Relaxed structures: amorphous In37Zn34Sn29 oxide

A learned potential made each cell by melting and quenching, and DFT then relaxed it at 0 K.

A cell of the glass, with its volume free (In16O62Sn12Zn14), relaxed in r2SCAN+rVV10:
104
Lattice="10.9073 0 0 0 10.9073 0 0 0 10.9073" pbc="T T T"
O 3.379 1.656 0.012
O 0.019 2.164 0.139
O 7.518 3.771 0.148
Zn 1.862 7.887 0.059
O 5.49 9.441 0.386
O 4.534 4.189 0.54
O 8.521 0.201 0.605
Sn 9.632 9.287 0.627
O 5.958 1.301 0.756
Zn 6.168 5.208 0.88
O 0.08 7.779 0.92
O 0.236 4.681 0.976
O 0.249 10.547 0.995
O 2.949 9.574 1.117
O 3.116 6.939 1.199
Sn 4.487 2.441 1.577
O 5.972 7.047 1.635
Zn 2.973 5.219 1.836
In 6.795 10.61 1.811
Sn 0.645 2.908 1.908
O 8.357 5.778 2
Sn 4.388 8.332 1.969
Zn 9.907 0.672 2.092
O 2.661 3.377 2.095
In 10.339 6.223 2.09
Zn 7.984 3.876 2.312
O 8.311 9.091 2.305
Zn 1.765 10.461 2.322
O 9.407 2.471 2.552
O 6.046 3.392 2.853
O 1.284 1.296 2.974
Zn 7.555 7.203 3.072
O 5.392 9.757 3.051
O 4.122 1.483 3.319
O 7.251 0.874 3.735
O 0.698 3.725 3.735
O 2.781 5.522 3.811
O 9.907 0.175 4.017
O 4.07 7.824 4.001
O 1.807 9.417 3.976
O 0.058 6.543 4.091
In 2.492 2.738 4.308
O 8.889 4.218 4.313
Sn 5.676 2.106 4.478
O 6.618 6.155 4.532
In 2.003 7.405 4.494
Sn 8.992 1.988 4.613
In 4.643 5.744 4.563
In 8.092 9.95 4.633
O 8.473 7.938 4.832
In 4.523 9.714 4.945
Zn 0.722 10.653 5.005
Sn 10.673 4.725 5.141
O 4.348 3.563 5.218
Zn 7.485 4.697 5.514
O 7.188 2.743 5.695
O 4.866 0.8 5.817
O 1.814 1.247 5.891
Zn 10.077 7.766 5.888
O 6.385 9.367 5.936
O 10.179 2.846 6.038
O 8.598 0.501 6.163
O 1.549 4.176 6.186
In 6.948 7.38 6.487
O 0.137 9.416 6.531
O 4.935 6.132 6.634
O 2.178 7.137 6.641
O 3.272 9.675 6.613
O 10.47 5.995 6.715
Zn 4.483 4.181 7.068
O 7.568 5.496 7.238
Sn 3.428 0.646 7.296
Sn 0.841 2.472 7.296
Zn 7.677 1.813 7.362
O 8.761 8.254 7.54
Sn 1.382 5.59 7.706
Zn 6.219 10.1 7.825
In 9.526 10.4 7.815
O 2.902 2.488 7.914
In 1.727 8.89 7.899
O 10.726 1.149 8.365
In 4.322 6.934 8.449
O 6.011 8.229 8.403
O 5.634 3.429 8.49
O 4.877 0.315 8.649
O 3.196 5.131 8.592
O 7.653 0.275 8.671
O 0.607 3.967 8.668
O 8.436 2.938 8.802
O 2.148 10.778 8.912
Sn 7.252 4.621 9.01
O 0.755 7.035 9.031
Sn 9.685 7.378 9.06
O 3.134 8.314 9.463
O 10.389 9.376 9.514
In 3.807 3.313 9.648
O 9.045 5.561 9.567
O 5.941 5.951 9.835
Zn 0.664 0.554 10.075
In 10.074 3.845 10.15
In 7.514 1.659 10.316
In 3.834 10.501 10.316
In 6.476 7.867 10.455
O 8.472 7.976 10.575

A cell of the glass, with its volume free (In14O59Sn12Zn14), relaxed in r2SCAN+rVV10:
99
Lattice="10.8174 0 0 0 10.8174 0 0 0 10.8174" pbc="T T T"
Zn 6.924 7.093 0.028
Zn 3.859 5.512 0.213
O 7.543 3.963 0.355
O 2.353 9.753 0.493
O 7.741 10.812 0.526
Zn 0.84 3.578 0.714
Sn 7.701 1.982 0.802
O 4.451 3.804 1.044
Sn 9.888 6.743 0.972
Sn 2.024 7.894 1.011
Zn 1.317 0.557 1.093
O 2.217 2.372 1.051
O 10.192 4.767 1.107
O 5.593 6.233 1.138
O 5.646 8.99 1.32
Zn 4.133 10.276 1.558
Zn 6.214 4.402 1.715
O 8.185 7.38 1.757
O 2.97 6.315 1.931
In 7.619 9.445 2.13
O 6.264 2.131 2.229
O 9.118 2.168 2.289
O 0.505 7.299 2.307
O 9.697 9.696 2.435
Sn 4.765 7.42 2.517
In 3.588 2.788 2.695
O 3.241 8.833 2.786
O 1.28 0.294 3.012
O 4.196 0.674 3.193
O 7.12 4.843 3.345
In 9.984 0.691 3.455
Zn 8.736 3.534 3.572
Zn 7.836 6.584 3.602
O 2.049 3.848 3.719
Zn 2.301 5.798 3.747
O 6.306 7.899 3.793
In 10.693 8.526 3.896
O 7.287 10.54 3.881
Sn 6.127 1.341 4.107
Sn 2.821 10.393 4.197
O 4.198 6.393 4.26
O 4.855 3.012 4.482
O 10.436 2.322 4.733
O 9.045 7.557 4.728
O 7.598 2.427 4.993
O 1.073 6.711 4.976
O 1.409 9.311 5.133
O 9.79 10.274 5.194
In 6.55 4.269 5.332
O 8.85 4.602 5.253
Sn 1.358 2.985 5.393
Zn 8.075 9.426 5.365
Sn 5.326 7.485 5.544
O 4.003 9.13 5.539
O 2.38 1.161 5.552
O 5.446 0.78 5.949
In 10.111 6.05 5.964
O 6.642 6.156 6.318
In 2.32 7.78 6.388
In 9.249 2.826 6.512
In 4.136 2.23 6.606
O 2.77 3.846 6.611
O 6.699 8.75 6.612
In 0.498 10.621 6.581
O 0.266 4.244 6.658
Zn 5.18 10.067 6.938
O 4.091 6.898 7.129
O 5.687 3.577 7.217
O 0.232 1.697 7.393
O 9.341 7.207 7.525
O 8.354 1.361 7.793
O 1.229 6.565 7.806
O 1.76 9.323 7.853
Zn 4.899 5.161 7.975
Sn 7.438 7.342 8
O 8.447 4.114 8.158
Sn 1.681 4.638 8.164
O 9.926 9.924 8.176
Zn 7.032 2.695 8.368
O 3.438 1.591 8.475
In 0.043 8.151 8.674
O 4.628 9.623 8.697
Sn 9.964 0.947 8.988
Zn 4.398 7.724 8.979
O 5.971 6.408 9.051
O 3.446 4.491 9.258
In 2.724 10.606 9.336
O 0.451 4.166 9.636
O 7.275 8.634 9.566
O 6.31 1.841 9.922
O 0.808 0.591 10.04
Sn 9.179 4.325 9.997
O 8.774 6.329 10.111
In 6.123 10.389 10.064
In 4.185 2.495 10.227
O 3.196 7.218 10.323
O 9.377 2.27 10.378
O 0.366 7.707 10.618
O 4.302 0.489 10.813

A cell of the glass, with its volume free (In16O62Sn12Zn14), relaxed in r2SCAN+rVV10:
104
Lattice="10.9816 0 0 0 10.9816 0 0 0 10.9816" pbc="T T T"
O 3.374 6.743 0.012
O 3.781 1.565 0.158
In 7.451 7.614 0.188
Zn 10.44 4.472 0.507
O 6.941 0.528 0.605
O 5.666 3.579 0.65
O 3.623 9.495 0.694
In 2.343 2.927 0.816
Sn 4.419 5.28 0.836
Zn 1.617 6.685 0.831
O 9.018 8.965 0.761
O 0.985 0.176 1.138
O 0.733 8.435 1.055
O 9.321 0.686 1.407
Sn 7.301 4.559 1.49
In 5.524 1.759 1.574
O 6.491 8.907 1.559
O 8.24 6.339 1.945
O 2.863 4.584 2.047
O 0.124 5.868 1.96
Sn 7.951 10.284 2.039
O 10.151 3.344 2.168
In 10.148 7.687 2.317
Zn 1.57 9.64 2.296
Sn 10.857 1.481 2.374
Sn 4.652 9.132 2.393
O 5.59 5.416 2.539
O 4.981 0.108 2.684
O 1.726 2.218 2.662
O 3.679 7.388 2.691
O 7.212 3.034 2.816
O 4.341 2.502 3.324
O 8.775 8.927 3.483
O 2.965 9.957 3.596
O 7.403 0.249 3.693
In 10.353 4.828 3.67
Sn 2.672 3.608 3.892
Zn 7.729 7.194 3.862
O 0.517 8.842 3.876
Zn 5.707 3.786 4.06
O 5.733 8.477 4.093
Sn 3.785 0.739 4.21
O 10.327 1.098 4.243
Sn 4.77 6.567 4.159
O 9.716 6.722 4.434
In 8.28 1.98 4.536
O 1.173 4.627 4.73
O 4.039 4.769 4.819
O 6.609 6.017 4.891
Zn 2.218 8.747 4.956
O 2.405 1.877 5.14
O 9.239 3.833 5.115
Sn 10.082 8.582 5.304
In 6.746 9.988 5.315
O 6.628 3.014 5.538
O 3.386 7.273 5.58
O 5.012 0.282 5.67
Zn 0.683 0.991 5.704
Zn 7.534 4.776 6
In 1.661 5.907 6.24
O 8.241 8.48 6.173
O 7.79 0.668 6.313
O 0.723 7.771 6.432
O 2.286 10.242 6.365
O 10.626 10.15 6.621
Zn 10.026 3.717 6.972
O 5.715 8.958 7.015
O 10.673 1.869 7.208
In 6.546 2.147 7.42
In 4.126 10.381 7.372
In 4.404 7.1 7.451
O 8.248 4.093 7.654
O 0.252 5.092 7.728
In 9.194 0.306 7.815
O 6.277 6.359 7.804
Sn 1.243 9.265 7.827
O 2.899 5.745 7.884
Sn 7.337 8.076 8.008
O 2.398 2.818 8.362
O 3.239 8.634 8.402
O 5.054 0.735 8.605
O 5.595 3.569 8.563
O 8.185 9.7 8.789
O 7.733 1.44 9.035
In 0.821 1.638 8.978
Zn 10.384 6.613 9.005
Sn 1.804 4.612 9.132
O 0.015 8.48 9.147
In 7.118 4.84 9.212
O 1.767 10.75 9.21
O 8.45 6.821 9.316
Zn 4.188 2.57 9.359
O 10.136 0.613 9.75
In 6.557 10.721 9.708
O 6.022 8.597 9.762
Zn 4.097 8.318 10.221
O 0.596 5.756 10.307
O 3.342 4.205 10.406
O 0.688 3.111 10.529
Zn 8.645 1.801 10.756
In 10.696 9.852 10.756
O 8.508 3.905 10.921
O 6.303 5.868 10.943
Zn 2.722 10.965 10.923

A cell of the glass, with its volume free (In14O59Sn12Zn14), relaxed in r2SCAN+rVV10:
99
Lattice="10.8137 0 0 0 10.8137 0 0 0 10.8137" pbc="T T T"
Sn 9.579 8.768 0.233
O 6.098 0.567 0.352
O 6.162 3.494 0.537
O 9.316 1.93 0.631
O 7.551 9.02 0.629
Sn 2.583 5.268 0.751
Zn 8.1 3.398 0.906
Sn 5.856 5.498 0.914
O 5.35 7.462 0.936
Sn 2.205 8.49 0.884
Zn 10.768 3.112 1.062
O 9.983 7.14 1.362
In 7.962 0.402 1.465
O 7.928 5.347 1.459
Zn 2.838 2.153 1.628
O 9.762 10.179 1.671
Zn 5.686 2.099 1.762
O 2.232 6.806 1.992
O 2.859 4.058 2.332
O 1.002 1.919 2.434
In 6.452 8.419 2.411
O 1.944 9.569 2.54
O 7.486 2.244 2.554
O 10.461 4.344 2.631
O 4.265 1.818 2.945
O 5.348 5.546 2.895
Sn 9.272 6.071 2.893
O 4.679 9.337 2.89
In 0.395 10.796 2.966
O 7.264 10.256 3.267
Zn 4.26 3.812 3.697
O 7.755 7.438 3.703
In 5.292 0.215 3.91
Zn 1.631 6.268 3.858
Sn 0.548 3.125 4.041
Zn 3.215 8.988 4.027
O 10.536 6.796 4.364
In 7.736 2.907 4.514
O 8.383 5.011 4.451
In 6.435 5.948 4.723
O 10.319 9.993 4.691
O 9.693 2.243 4.801
O 5.789 3.977 4.915
O 1.565 4.582 4.87
In 8.183 9.361 4.946
O 2.315 7.692 5.007
O 1.162 1.388 5.123
O 6.347 1.368 5.205
O 3.781 10.515 5.327
O 6.246 8.841 5.735
O 3.659 2.889 5.802
In 0.532 8.368 5.766
Zn 9.403 6.025 5.872
Zn 2.8 1.182 6.09
Sn 10.343 0.784 6.22
O 8.511 0.012 6.485
Sn 5.541 2.66 6.528
Zn 2.597 4.37 6.509
O 9.051 7.973 6.471
O 7.545 3.169 6.694
O 6.583 6.118 6.864
In 4.895 9.854 6.998
O 3.674 5.833 7.216
O 9.788 4.982 7.349
Zn 7.151 7.892 7.279
O 0.407 10.035 7.299
O 0.91 7.22 7.587
O 3.035 9.213 7.715
O 5.512 0.976 7.843
O 10.142 1.929 7.925
O 2.611 1.25 8.011
Zn 9.875 8.772 8.131
Sn 8.81 3.458 8.178
O 1.619 4.172 8.169
In 7.584 0.299 8.291
O 5.122 3.635 8.268
Sn 2.82 7.313 8.254
Sn 5.348 5.618 8.438
O 6.505 9.328 8.479
In 0.228 5.652 8.941
O 4.728 7.479 8.921
In 1.878 10.378 9.06
O 7.666 2.14 9.26
Sn 2.075 2.661 9.339
O 9.559 7.367 9.493
O 9.183 10.167 9.463
Zn 10.002 1.095 9.828
In 5.509 2.158 9.772
O 6.777 5.743 9.837
O 9.5 4.343 9.904
O 1.964 6.707 10.083
O 1.056 1.181 10.231
In 5.54 9 10.336
O 4.238 5.161 10.522
Zn 8.58 6.006 10.475
O 0.739 9.156 10.509
O 3.446 9.501 10.524
O 3.569 2.259 10.622
O 1.253 4.014 10.777

A cell of the glass, with its volume free (In16O62Sn12Zn14), relaxed in r2SCAN+rVV10:
104
Lattice="10.9792 0 0 0 10.9792 0 0 0 10.9792" pbc="T T T"
O 6.013 9.236 0.398
Zn 10.027 10.191 0.422
O 3.349 10.31 0.414
O 8.303 0.164 0.451
In 1.67 0.798 0.638
Zn 4.71 0.679 0.791
O 7.496 6.826 0.843
O 2.215 5.219 0.935
O 4.784 6.921 0.94
O 3.312 2.172 1.001
O 10.457 6.635 0.987
Sn 8.96 1.97 1.089
O 7.452 3.534 1.14
O 10.223 3.736 1.397
In 8.701 5.259 1.445
O 1.946 7.919 1.395
O 10.698 1.072 1.597
Zn 3.692 5.668 2.031
Sn 6.129 7.926 2.085
Zn 2.894 9.438 2.239
O 10.521 9.451 2.163
Sn 6.31 2.799 2.627
O 2.136 0.262 2.693
O 5.169 1.11 2.714
O 7.89 1.566 2.743
In 0.355 7.602 2.728
O 4.773 4.094 2.858
O 7.1 9.34 3.01
O 4.555 8.916 3.115
In 3.24 2.101 3.161
Sn 10.935 4.151 3.229
Zn 8.896 9.298 3.203
In 0.184 0.153 3.452
O 1.926 3.677 3.588
O 9.092 5.127 3.553
O 6.643 6.481 3.613
O 0.765 5.884 3.888
Zn 5.726 10.452 3.923
O 3.722 6.212 3.988
O 10.418 2.532 4.216
O 9.776 7.806 4.257
Zn 8.677 1.587 4.409
O 9.343 10.727 4.43
O 1.803 8.923 4.508
O 6.6 3.362 4.554
Sn 5.476 5.118 4.64
Zn 3.766 8.124 4.788
Sn 2.298 5.16 5.048
Sn 8.378 6.553 5.019
O 3.341 1.471 5.148
O 0.742 0.512 5.41
O 6.694 0.145 5.52
Zn 0.392 8.166 5.738
O 4.014 4.273 5.777
O 4.234 9.891 5.758
Sn 2.383 10.593 5.948
O 7.444 8.208 5.965
Zn 6.716 2.227 6.108
O 6.83 5.581 6.154
In 8.469 10.069 6.212
O 8.679 1.857 6.295
In 10.918 2.234 6.254
O 1.505 3.721 6.43
O 1.519 6.498 6.437
O 4.276 7.183 6.499
O 9.478 5.907 6.667
Sn 3.344 2.617 6.823
O 10.007 8.911 6.874
In 5.46 10.742 7.212
O 5.217 1.816 7.275
O 1.768 9.223 7.343
In 6.097 7.439 7.35
O 2.536 0.903 7.601
Zn 2.78 7.573 7.648
In 0.305 5.324 7.68
O 10.501 0.723 7.908
O 10.115 3.501 7.868
In 8.17 4.983 8.03
O 7.648 0.104 8.205
O 7.276 3.143 8.23
Sn 8.845 1.809 8.342
O 3.61 3.406 8.622
In 10.973 9.444 8.562
O 5.618 9.245 8.683
Zn 1.14 1.116 8.895
O 6.942 6.487 8.997
In 5.525 2.771 9.294
O 0.064 7.455 9.338
O 1.146 5.027 9.553
O 2.927 7.353 9.582
O 8.876 9.175 9.866
O 9.119 5.144 9.977
Sn 7.123 10.278 10.054
O 5.806 0.907 10.204
O 9.328 2.333 10.172
Zn 10.681 3.776 10.189
In 9.049 7.19 10.216
O 0.614 10.519 10.23
O 1.233 2.406 10.271
In 2.863 3.785 10.544
In 4.208 8.654 10.479
O 5.044 4.219 10.698
Zn 6.002 5.85 10.666
Sn 1.337 6.706 10.793

A cell of the glass, with its volume free (In16O62Sn12Zn14), relaxed in r2SCAN+rVV10:
104
Lattice="10.9897 0 0 0 10.9897 0 0 0 10.9897" pbc="T T T"
O 8.434 2.638 0.017
O 8.535 5.531 0.052
In 1.399 5.661 0.054
O 4.326 0.245 0.337
Sn 10.933 10.049 0.359
O 6.672 9.075 0.546
O 2.198 3.663 0.579
In 8.08 7.593 0.673
O 5.234 3.166 0.8
Zn 2.769 8.136 0.844
O 1.346 0.523 0.858
Zn 9.573 4.24 1.027
Zn 6.652 4.606 1.058
O 2.937 6.227 1.416
O 6.629 0.736 1.505
O 10.689 2.652 1.539
O 0.998 8.665 1.587
Sn 8.415 1.665 1.743
O 9.71 10.967 1.748
Sn 4.727 1.594 1.867
O 0.293 5.549 1.995
O 6.765 6.432 2.098
O 4.191 8.507 2.171
O 7.955 3.665 2.33
In 5.928 9.781 2.259
In 2.295 4.467 2.503
O 9.324 7.969 2.476
In 4.768 6.579 2.698
In 0.949 1.26 2.788
O 2.867 2.347 2.943
O 4.423 4.594 3.013
Sn 0.16 7.314 3.017
O 4.405 10.971 3.116
Zn 9.005 9.943 3.236
In 2.904 9.406 3.524
Zn 7.882 7.182 3.638
O 8.228 1.085 3.684
O 5.556 2.246 3.738
O 7.213 9.073 3.719
O 1.277 10.57 3.944
O 1.906 7.554 3.976
In 7.062 3.79 4.205
O 10.965 2.051 4.47
Sn 4.046 3.374 4.564
O 2.276 4.503 4.683
O 4.69 6.954 4.778
Zn 4.917 0.598 4.903
O 7.601 5.816 4.933
O 10.184 7.038 4.873
O 9.357 10.228 5.187
Sn 9.266 1.407 5.343
O 8.569 3.295 5.508
O 3.61 9.872 5.467
Zn 7.404 9.858 5.489
In 2.857 6.627 5.621
O 3.517 1.825 5.74
O 5.508 4.147 5.669
In 1.151 3.004 5.835
Zn 1.843 10.711 5.818
Zn 10.304 8.612 6.028
In 9.33 5.306 6.051
Zn 6.111 6.558 6.056
O 6.053 0.002 6.307
O 6.709 8.459 6.697
O 10.844 4.199 6.874
O 0.897 9.361 6.9
O 1.276 1.166 7.019
O 1.392 6.558 7.009
Sn 4.77 9.563 7.114
O 9.368 1.118 7.3
O 2.444 3.688 7.358
O 3.764 7.782 7.367
Zn 5.865 3.752 7.489
Sn 3.155 1.792 7.801
O 5.972 5.819 7.845
O 9.452 9.084 7.859
O 9.083 6.069 7.952
O 3.534 10.822 8.149
In 10.886 10.849 8.112
Sn 1.139 4.989 8.233
O 7.586 3.583 8.415
In 1.881 8.207 8.424
Sn 7.536 9.146 8.492
O 4.774 2.667 8.603
O 5.552 9.14 8.966
In 8.472 1.828 9.111
Zn 9.85 7.498 9.1
Sn 7.573 5.44 9.176
In 4.732 6.954 9.236
O 7.47 -0.001 9.293
O 2.917 5.39 9.431
O 0.6 6.737 9.457
O 7.596 7.464 9.558
O 2.394 1.834 9.673
O 1.138 9.869 9.662
O 10.412 0.949 9.912
O 0.223 4.068 9.855
O 3.256 8.202 10.047
Zn 2.874 10.838 10.142
In 4.042 3.782 10.24
O 5.752 5.38 10.377
Zn 5.959 10.631 10.478
O 9.647 8.712 10.676
Sn 0.772 2.301 10.766
